Relaxed structures from a DFT study of the etch step (*Si)GeH3 + *Si-H → *Si + *Si + GeH4(g) (GeH4 leaving, with a neighbour's H; once the site has reacted with 2 H2) on Si0.5Ge0.5(100)-(2×1), with one H on each dimer atom

They can include metastable forms, forms that only their symmetry keeps from distorting, and reference structures, such as a clean host or a free molecule. Many lattices were held, and may come from another functional. Learned potentials proposed many of the starting structures, and made any amorphous part.

A slab (28 Ge, 28 H and 28 Si atoms), relaxed in r2SCAN+rVV10 with the first 32 atoms held:
84
Lattice="11.0667 0 0 0 11.0667 0 0 0 25" pbc="T T F"
H 3.598 0.842 6.015
H 9.121 0.841 6.005
H 4.704 1.916 6.021
H 10.257 1.954 6.036
H 0.807 3.582 6.037
H 6.372 3.599 6.016
H 1.93 4.685 6.029
H 7.483 4.721 6.046
H 9.133 6.326 6.044
H 3.584 6.371 6
H 4.724 7.489 6.036
H 10.237 7.505 6.044
H 0.831 9.102 6.049
H 6.342 9.119 6.042
H 1.928 10.234 6.016
H 7.467 10.225 6.018
Ge 2.767 0 6.959
Ge 8.3 0 6.959
Si 0 2.767 6.959
Ge 5.533 2.767 6.959
Ge 2.767 5.533 6.959
Si 8.3 5.533 6.959
Si 0 8.3 6.959
Si 5.533 8.3 6.959
Si 1.383 1.383 8.343
Ge 6.917 1.383 8.343
Si 4.15 4.15 8.343
Ge 9.683 4.15 8.343
Si 1.383 6.917 8.343
Si 6.917 6.917 8.343
Ge 4.15 9.683 8.343
Ge 9.683 9.683 8.343
Si 2.726 2.805 9.674
Si 0.075 5.491 9.687
Ge 5.552 5.531 9.731
Si 8.249 8.308 9.686
Si 5.531 11.065 9.712
Ge 0 0.028 9.769
Ge 8.326 2.752 9.805
Ge 2.748 8.281 9.76
Ge 9.684 6.879 10.929
Ge 4.106 1.395 11.014
Si 1.381 4.113 11.138
Si 6.96 4.199 11.114
Si 1.369 9.68 11.104
Si 9.708 1.375 11.223
Ge 4.195 6.927 11.222
Ge 6.881 9.695 11.151
Ge 5.541 2.801 12.391
Si 8.342 5.613 12.399
Ge 10.985 8.266 12.395
Si 2.743 11.051 12.385
Si 0.031 2.727 12.556
Ge 2.763 5.503 12.593
Ge 8.312 11.049 12.644
Si 5.557 8.34 12.658
Si 1.38 1.232 13.844
Ge 9.672 4.208 13.838
Si 7.2 7.078 13.845
Ge 1.306 6.951 13.914
Si 9.532 9.394 13.895
Si 4.062 9.783 13.868
Ge 6.819 1.454 13.966
Ge 4.279 4.154 13.97
Si 4.954 0.489 15.129
Ge 3.219 2.21 15.147
Si 6.204 5.243 15.108
Ge 2.216 8.865 15.125
Si 0.336 10.46 15.051
Ge 7.796 3.365 15.163
Si 11.002 5.565 15.271
H 0.791 4.692 16.124
H 10.127 6.375 16.164
H 0.037 10.896 16.448
H 5.273 0.104 16.535
H 5.826 5.59 16.51
H 8.05 10.667 16.45
H 2.807 2.541 16.601
H 8.214 3.033 16.615
H 2.602 8.522 16.582
H 6.623 8.649 16.694
Ge 7.721 9.478 17.35
H 8.973 8.626 17.526
H 7.241 9.987 18.705

A slab (27 Ge, 24 H and 28 Si atoms), relaxed in r2SCAN+rVV10 with the first 32 atoms held:
79
Lattice="11.0667 0 0 0 11.0667 0 0 0 25" pbc="T T F"
H 3.598 0.842 6.015
H 9.121 0.841 6.005
H 4.704 1.916 6.021
H 10.257 1.954 6.036
H 0.807 3.582 6.037
H 6.372 3.599 6.016
H 1.93 4.685 6.029
H 7.483 4.721 6.046
H 9.133 6.326 6.044
H 3.584 6.371 6
H 4.724 7.489 6.036
H 10.237 7.505 6.044
H 0.831 9.102 6.049
H 6.342 9.119 6.042
H 1.928 10.234 6.016
H 7.467 10.225 6.018
Ge 2.767 0 6.959
Ge 8.3 0 6.959
Si 0 2.767 6.959
Ge 5.533 2.767 6.959
Ge 2.767 5.533 6.959
Si 8.3 5.533 6.959
Si 0 8.3 6.959
Si 5.533 8.3 6.959
Si 1.383 1.383 8.343
Ge 6.917 1.383 8.343
Si 4.15 4.15 8.343
Ge 9.683 4.15 8.343
Si 1.383 6.917 8.343
Si 6.917 6.917 8.343
Ge 4.15 9.683 8.343
Ge 9.683 9.683 8.343
Si 2.725 2.806 9.672
Si 0.075 5.49 9.687
Ge 5.552 5.531 9.73
Si 8.25 8.307 9.686
Si 5.529 11.065 9.712
Ge 0.001 0.028 9.768
Ge 8.327 2.753 9.808
Ge 2.748 8.281 9.762
Ge 9.685 6.879 10.931
Ge 4.103 1.395 11.013
Si 1.38 4.11 11.137
Si 6.96 4.202 11.116
Si 1.367 9.679 11.105
Ge 6.88 9.694 11.147
Si 9.712 1.375 11.223
Ge 4.193 6.923 11.222
Ge 5.538 2.802 12.389
Si 8.344 5.614 12.403
Ge 10.983 8.266 12.4
Si 2.742 11.05 12.386
Si 0.035 2.724 12.56
Ge 2.762 5.495 12.595
Ge 8.314 11.046 12.639
Si 5.556 8.336 12.653
Ge 9.677 4.207 13.841
Si 7.198 7.079 13.847
Si 1.382 1.227 13.851
Ge 1.308 6.948 13.914
Si 9.524 9.389 13.903
Si 4.065 9.78 13.862
Ge 6.821 1.453 13.955
Ge 4.278 4.146 13.977
Si 4.971 0.473 15.128
Si 6.205 5.238 15.106
Ge 2.219 8.862 15.12
Si 0.336 10.453 15.057
Ge 3.229 2.194 15.16
Ge 7.797 3.362 15.158
Si 11.009 5.561 15.275
H 0.802 4.684 16.12
H 10.138 6.365 16.176
H 5.314 0.068 16.523
H 5.828 5.57 16.513
H 0.056 10.89 16.457
H 2.822 2.523 16.615
H 8.21 3.035 16.613
H 2.597 8.52 16.58
